Relaxed structures: La2ZnO4

In La2ZnO4, one O atom in 16 (site 4 of 4) was replaced by S, As or Se. All runs used one cell of 28 atoms, in which the atoms and the lattice relaxed.

La2ZnO4 (P-1), relaxed in HSE06:
{"group": "P-1", "cell": {"a": 3.805, "b": 7.229, "c": 9.3, "alpha": 73.85, "beta": 78.2, "gamma": 74.74}, "sites": [["La", "2i", 0.1147, 0.2204, 0.55], ["La", "2i", 0.3477, 0.4908, 0.8139], ["O", "2i", 0.0764, 0.5033, 0.3439], ["O", "2i", 0.2572, 0.848, 0.6379], ["O", "2i", 0.2909, 0.341, 0.0772], ["O", "2i", 0.4449, 0.83, 0.2802], ["Zn", "2i", 0.3394, 0.1035, 0.2183]]}

La2ZnO4 (started in P-1), relaxed in PBEsol:
{"group": "C2/m", "cell": {"a": 13.829, "b": 3.787, "c": 10.004, "beta": 118.4}, "sites": [["La", "4i", 0.1159, 0, 0.451], ["La", "4i", 0.1519, 0.5, 0.8133], ["O", "4i", 0.0544, 0.5, 0.2792], ["O", "4i", 0.0757, 0, 0.6558], ["O", "4i", 0.2101, 0.5, 0.0778], ["O", "4i", 0.2402, 0.5, 0.6353], ["Zn", "4i", 0.1608, 0.5, 0.2181]]}

La2ZnO4 (started in P-1), relaxed in r2SCAN:
{"group": "C2/m", "cell": {"a": 13.957, "b": 3.816, "c": 10.08, "beta": 118.47}, "sites": [["La", "4i", 0.1161, 0, 0.4512], ["La", "4i", 0.1518, 0.5, 0.8133], ["O", "4i", 0.0553, 0.5, 0.2789], ["O", "4i", 0.0756, 0, 0.6561], ["O", "4i", 0.2093, 0.5, 0.0779], ["O", "4i", 0.2413, 0.5, 0.6364], ["Zn", "4i", 0.1592, 0.5, 0.2156]]}

S substituting for O (site 4 of 4) in La2ZnO4 (P-1), 1 in 16, relaxed in HSE06:
28
Lattice="-7.1196 1.9234 -0.0773 0.0051 7.7126 -0.035 -2.3213 -1.8889 -8.7742" pbc="T T T"
O -6.887 1.879 -8.107
O -6.689 5.863 -8.126
Zn -8.546 5.858 -7.913
La -5.41 0.048 -7.165
La -5.397 3.88 -7.208
Zn -8.181 2.275 -6.882
O -2.768 3.927 -6.542
O -2.829 0.061 -6.311
O -4.954 5.787 -5.895
O -5.008 1.997 -5.833
O -7.41 3.719 -5.605
O -7.333 7.765 -5.232
La -2.751 5.817 -4.993
La -2.858 2.017 -4.879
La -6.512 5.758 -4.172
La -6.606 1.974 -4.003
O -1.92 0.341 -3.29
O -1.902 3.789 -3.238
O -4.323 5.831 -3.192
O -4.423 1.924 -3.057
O -6.559 3.961 -2.53
Zn -1.281 1.957 -2.04
Zn -1.458 5.017 -1.829
La -4.306 3.842 -1.664
La -3.722 7.712 -1.731
S -6.636 7.813 -1.516
O -2.845 5.626 -0.756
O -2.589 2.02 -0.703

S substituting for O (site 4 of 4) in La2ZnO4 (P-1), 1 in 16, relaxed in PBEsol:
28
Lattice="-7.0485 1.9114 -0.0797 0.003 7.6568 -0.0395 -2.2995 -1.8693 -8.7292" pbc="T T T"
O -6.796 1.894 -8.06
O -6.61 5.812 -8.086
Zn -8.456 5.8 -7.856
La -5.324 3.853 -7.168
La -5.372 0.053 -7.102
Zn -8.108 2.268 -6.858
O -2.763 3.882 -6.519
O -2.831 0.076 -6.337
O -4.9 5.759 -5.857
O -4.97 1.983 -5.779
O -7.336 3.714 -5.548
O -7.239 7.699 -5.26
La -2.713 5.807 -4.957
La -2.82 1.991 -4.85
La -6.461 5.713 -4.161
La -6.564 1.95 -3.975
O -1.967 0.164 -3.398
O -1.901 3.781 -3.224
O -4.306 5.763 -3.165
O -4.372 1.905 -3.039
O -6.508 3.916 -2.505
Zn -1.223 2.079 -1.92
Zn -1.434 5.067 -1.876
La -4.24 3.817 -1.661
La -3.674 7.648 -1.747
S -6.55 7.786 -1.503
O -2.808 5.596 -0.756
O -2.585 2.009 -0.712

S substituting for O (site 4 of 4) in La2ZnO4 (P-1), 1 in 16, relaxed in r2SCAN:
28
Lattice="-7.1226 1.9258 -0.0866 0.0034 7.716 -0.0407 -2.3313 -1.8828 -8.7939" pbc="T T T"
O -6.891 1.898 -8.122
O -6.699 5.866 -8.149
Zn -8.548 5.856 -7.928
La -5.418 0.057 -7.179
La -5.391 3.887 -7.237
Zn -8.195 2.295 -6.915
O -2.775 3.931 -6.57
O -2.835 0.074 -6.345
O -4.952 5.799 -5.916
O -5.015 2.006 -5.844
O -7.422 3.735 -5.625
O -7.336 7.767 -5.28
La -2.747 5.831 -5.007
La -2.856 2.029 -4.894
La -6.528 5.759 -4.197
La -6.62 1.973 -4.016
O -1.93 0.326 -3.312
O -1.917 3.803 -3.251
O -4.339 5.832 -3.205
O -4.433 1.922 -3.067
O -6.581 3.962 -2.54
Zn -1.285 1.966 -2.035
Zn -1.454 5.015 -1.843
La -4.313 3.845 -1.672
La -3.73 7.712 -1.746
S -6.655 7.821 -1.507
O -2.842 5.626 -0.774
O -2.599 2.033 -0.72

S substituting for O (site 4 of 4) in La2ZnO4 (P-1), 1 in 16, relaxed in r2SCAN+D3(BJ):
28
Lattice="-7.1022 1.9147 -0.0779 0.0045 7.6754 -0.041 -2.3145 -1.8727 -8.7663" pbc="T T T"
O -6.862 1.888 -8.092
O -6.669 5.832 -8.116
Zn -8.516 5.829 -7.895
La -5.388 0.057 -7.153
La -5.363 3.866 -7.211
Zn -8.168 2.277 -6.889
O -2.767 3.909 -6.553
O -2.829 0.074 -6.337
O -4.929 5.77 -5.887
O -4.996 1.996 -5.815
O -7.398 3.72 -5.598
O -7.316 7.728 -5.273
La -2.731 5.803 -4.983
La -2.84 2.02 -4.878
La -6.509 5.728 -4.18
La -6.595 1.959 -3.997
O -1.919 0.314 -3.301
O -1.909 3.787 -3.248
O -4.328 5.802 -3.185
O -4.412 1.907 -3.054
O -6.557 3.94 -2.519
Zn -1.275 1.941 -2.024
Zn -1.439 4.985 -1.836
La -4.295 3.824 -1.661
La -3.719 7.668 -1.734
S -6.633 7.799 -1.494
O -2.823 5.595 -0.766
O -2.585 2.026 -0.714

As substituting for O (site 4 of 4) in La2ZnO4 (P-1), 1 in 16, spin-polarized, relaxed in HSE06:
28
Lattice="-6.9656 1.9411 -0.0976 0.0088 7.8036 -0.0453 -2.2952 -1.8995 -8.8599" pbc="T T T"
O -6.693 1.91 -8.327
O -6.541 5.83 -8.259
Zn -8.302 6.053 -7.692
La -5.243 -0.017 -7.305
La -5.333 3.881 -7.309
Zn -8.055 1.58 -7.144
O -2.83 -0.004 -6.498
O -2.726 3.853 -6.382
O -4.908 1.934 -5.963
O -4.939 5.827 -5.968
O -7.319 7.99 -5.819
O -7.178 3.821 -5.524
La -2.762 1.881 -5.013
La -2.812 5.884 -4.967
La -6.525 5.734 -4.271
La -6.489 2.011 -4.203
O -1.964 -0.047 -3.477
O -1.84 4.284 -3.307
O -4.317 1.898 -3.16
O -4.47 6.033 -3.151
O -6.374 3.989 -2.677
Zn -1.286 5.571 -2.016
La -4.027 3.897 -1.785
La -3.705 7.813 -1.79
Zn -0.827 1.492 -1.499
As -6.861 9.006 -0.923
O -2.473 1.984 -0.802
O -2.731 5.745 -0.807

As substituting for O (site 4 of 4) in La2ZnO4 (P-1), 1 in 16, spin-polarized, relaxed in PBEsol:
28
Lattice="-6.9098 1.9286 -0.1043 0.0016 7.7272 -0.055 -2.2805 -1.8676 -8.8097" pbc="T T T"
O -6.62 1.902 -8.268
O -6.488 5.79 -8.215
Zn -8.246 6.05 -7.664
La -5.191 0.004 -7.271
La -5.28 3.857 -7.266
Zn -7.988 1.598 -7.101
O -2.81 0.018 -6.46
O -2.739 3.84 -6.379
O -4.862 1.932 -5.915
O -4.906 5.794 -5.936
O -7.266 7.904 -5.788
O -7.125 3.799 -5.505
La -2.723 1.897 -4.971
La -2.794 5.843 -4.946
La -6.483 5.709 -4.25
La -6.439 1.988 -4.176
O -1.953 -0.025 -3.453
O -1.878 4.208 -3.313
O -4.286 1.88 -3.142
O -4.43 5.967 -3.14
O -6.329 3.963 -2.677
Zn -1.284 5.51 -2.047
La -4.005 3.861 -1.785
La -3.702 7.742 -1.777
Zn -0.853 1.427 -1.528
As -6.794 8.905 -0.97
O -2.466 1.983 -0.814
O -2.704 5.692 -0.811

As substituting for O (site 4 of 4) in La2ZnO4 (P-1), 1 in 16, spin-polarized, relaxed in r2SCAN:
28
Lattice="-6.9725 1.9403 -0.1066 0.0077 7.7959 -0.0504 -2.3067 -1.8917 -8.8813" pbc="T T T"
O -6.699 1.903 -8.34
O -6.556 5.833 -8.282
Zn -8.316 6.074 -7.727
La -5.238 -0.008 -7.334
La -5.334 3.882 -7.332
Zn -8.063 1.589 -7.165
O -2.825 0.004 -6.52
O -2.732 3.864 -6.417
O -4.907 1.939 -5.975
O -4.945 5.831 -5.988
O -7.333 7.981 -5.845
O -7.189 3.821 -5.553
La -2.752 1.898 -5.019
La -2.817 5.887 -4.983
La -6.543 5.748 -4.291
La -6.502 2.002 -4.217
O -1.972 -0.032 -3.486
O -1.869 4.272 -3.316
O -4.33 1.898 -3.168
O -4.484 6.029 -3.165
O -6.399 3.989 -2.692
Zn -1.288 5.551 -2.026
La -4.047 3.892 -1.794
La -3.726 7.808 -1.796
Zn -0.843 1.463 -1.518
As -6.881 8.981 -0.943
O -2.473 1.99 -0.82
O -2.736 5.733 -0.823

As substituting for O (site 4 of 4) in La2ZnO4 (P-1), 1 in 16, spin-polarized, relaxed in r2SCAN+D3(BJ):
28
Lattice="-6.9551 1.931 -0.0956 0.0052 7.7491 -0.0581 -2.2841 -1.8706 -8.849" pbc="T T T"
O -6.668 1.905 -8.303
O -6.526 5.802 -8.252
Zn -8.282 6.052 -7.69
La -5.205 0.004 -7.308
La -5.3 3.863 -7.306
Zn -8.033 1.6 -7.132
O -2.809 0.016 -6.497
O -2.721 3.848 -6.401
O -4.92 5.808 -5.968
O -4.884 1.934 -5.941
O -7.309 7.927 -5.824
O -7.165 3.802 -5.538
La -2.732 1.902 -4.987
La -2.802 5.86 -4.966
La -6.521 5.728 -4.285
La -6.479 1.99 -4.192
O -1.956 -0.016 -3.464
O -1.867 4.233 -3.312
O -4.468 5.996 -3.156
O -4.32 1.886 -3.147
O -6.381 3.978 -2.68
Zn -1.269 5.499 -2.019
La -4.043 3.873 -1.785
La -3.72 7.762 -1.785
Zn -0.848 1.459 -1.53
As -6.863 8.934 -0.933
O -2.467 1.994 -0.817
O -2.717 5.697 -0.82

Se substituting for O (site 4 of 4) in La2ZnO4 (P-1), 1 in 16, relaxed in HSE06:
28
Lattice="-7.1323 1.9161 -0.0869 0.0118 7.7089 -0.0555 -2.3334 -1.8659 -8.8224" pbc="T T T"
O -6.9 1.868 -8.166
O -6.664 5.866 -8.18
Zn -8.492 5.868 -7.835
La -5.397 3.886 -7.274
La -5.392 0.056 -7.229
Zn -8.202 2.265 -6.95
O -2.752 3.935 -6.524
O -2.833 0.067 -6.357
O -5.012 2.005 -5.896
O -4.954 5.794 -5.948
O -7.416 3.732 -5.685
O -7.345 7.768 -5.304
La -2.759 5.837 -5.019
La -2.867 2.024 -4.913
La -6.524 5.771 -4.236
La -6.615 1.994 -4.084
O -1.933 0.35 -3.339
O -1.909 3.779 -3.28
O -4.349 5.849 -3.226
O -4.437 1.926 -3.101
O -6.579 3.973 -2.596
Zn -1.287 1.944 -2.084
Zn -1.497 4.964 -1.846
La -3.702 7.701 -1.768
La -4.353 3.828 -1.685
Se -6.701 7.98 -1.464
O -2.897 5.59 -0.786
O -2.586 2.008 -0.732

Se substituting for O (site 4 of 4) in La2ZnO4 (P-1), 1 in 16, relaxed in PBEsol:
28
Lattice="-7.0645 1.8996 -0.0918 0.0133 7.6484 -0.0622 -2.3162 -1.8437 -8.7745" pbc="T T T"
O -6.813 1.876 -8.118
O -6.596 5.817 -8.144
Zn -8.411 5.815 -7.782
La -5.349 0.062 -7.179
La -5.336 3.857 -7.238
Zn -8.123 2.229 -6.909
O -2.756 3.904 -6.504
O -2.826 0.074 -6.345
O -4.969 1.991 -5.853
O -4.905 5.761 -5.912
O -7.341 3.729 -5.635
O -7.274 7.711 -5.338
La -2.727 5.803 -4.988
La -2.83 2.012 -4.891
La -6.477 5.725 -4.22
La -6.557 1.974 -4.062
O -1.927 0.304 -3.354
O -1.918 3.771 -3.292
O -4.323 5.795 -3.204
O -4.392 1.9 -3.087
O -6.521 3.936 -2.583
Zn -1.272 1.93 -2.06
Zn -1.466 4.945 -1.866
La -3.668 7.634 -1.771
La -4.292 3.798 -1.684
Se -6.634 7.954 -1.453
O -2.86 5.55 -0.788
O -2.578 2.003 -0.742

Se substituting for O (site 4 of 4) in La2ZnO4 (P-1), 1 in 16, relaxed in r2SCAN:
28
Lattice="-7.1329 1.9178 -0.0984 0.0106 7.7114 -0.0615 -2.3453 -1.8594 -8.8429" pbc="T T T"
O -6.901 1.887 -8.183
O -6.671 5.868 -8.206
Zn -8.486 5.863 -7.841
La -5.386 3.89 -7.307
La -5.4 0.065 -7.245
Zn -8.213 2.283 -6.984
O -2.763 3.938 -6.553
O -2.84 0.08 -6.391
O -4.951 5.805 -5.971
O -5.019 2.014 -5.909
O -7.426 3.75 -5.708
O -7.347 7.769 -5.359
La -2.757 5.851 -5.034
La -2.867 2.034 -4.928
La -6.539 5.769 -4.264
La -6.628 1.991 -4.099
O -1.942 0.335 -3.361
O -1.926 3.794 -3.296
O -4.366 5.848 -3.241
O -4.447 1.922 -3.113
O -6.601 3.972 -2.61
Zn -1.293 1.952 -2.08
Zn -1.493 4.967 -1.864
La -3.713 7.7 -1.785
La -4.358 3.83 -1.694
Se -6.719 7.989 -1.452
O -2.597 2.022 -0.752
O -2.897 5.589 -0.807

Se substituting for O (site 4 of 4) in La2ZnO4 (P-1), 1 in 16, relaxed in r2SCAN+D3(BJ):
28
Lattice="-7.1097 1.907 -0.0898 0.0111 7.6694 -0.0653 -2.3264 -1.8448 -8.8159" pbc="T T T"
O -6.866 1.882 -8.155
O -6.638 5.833 -8.178
Zn -8.449 5.837 -7.806
La -5.35 3.871 -7.285
La -5.366 0.066 -7.22
Zn -8.182 2.267 -6.964
O -2.753 3.917 -6.536
O -2.831 0.081 -6.386
O -4.995 2.005 -5.882
O -4.925 5.777 -5.946
O -7.398 3.737 -5.683
O -7.323 7.729 -5.361
La -2.74 5.825 -5.01
La -2.847 2.025 -4.912
La -6.52 5.738 -4.253
La -6.6 1.978 -4.084
O -1.933 0.316 -3.356
O -1.917 3.784 -3.294
O -4.359 5.819 -3.223
O -4.424 1.907 -3.103
O -6.576 3.952 -2.592
Zn -1.279 1.926 -2.064
Zn -1.471 4.943 -1.859
La -3.706 7.655 -1.776
La -4.338 3.809 -1.686
Se -6.701 7.988 -1.43
O -2.877 5.557 -0.803
O -2.584 2.015 -0.747
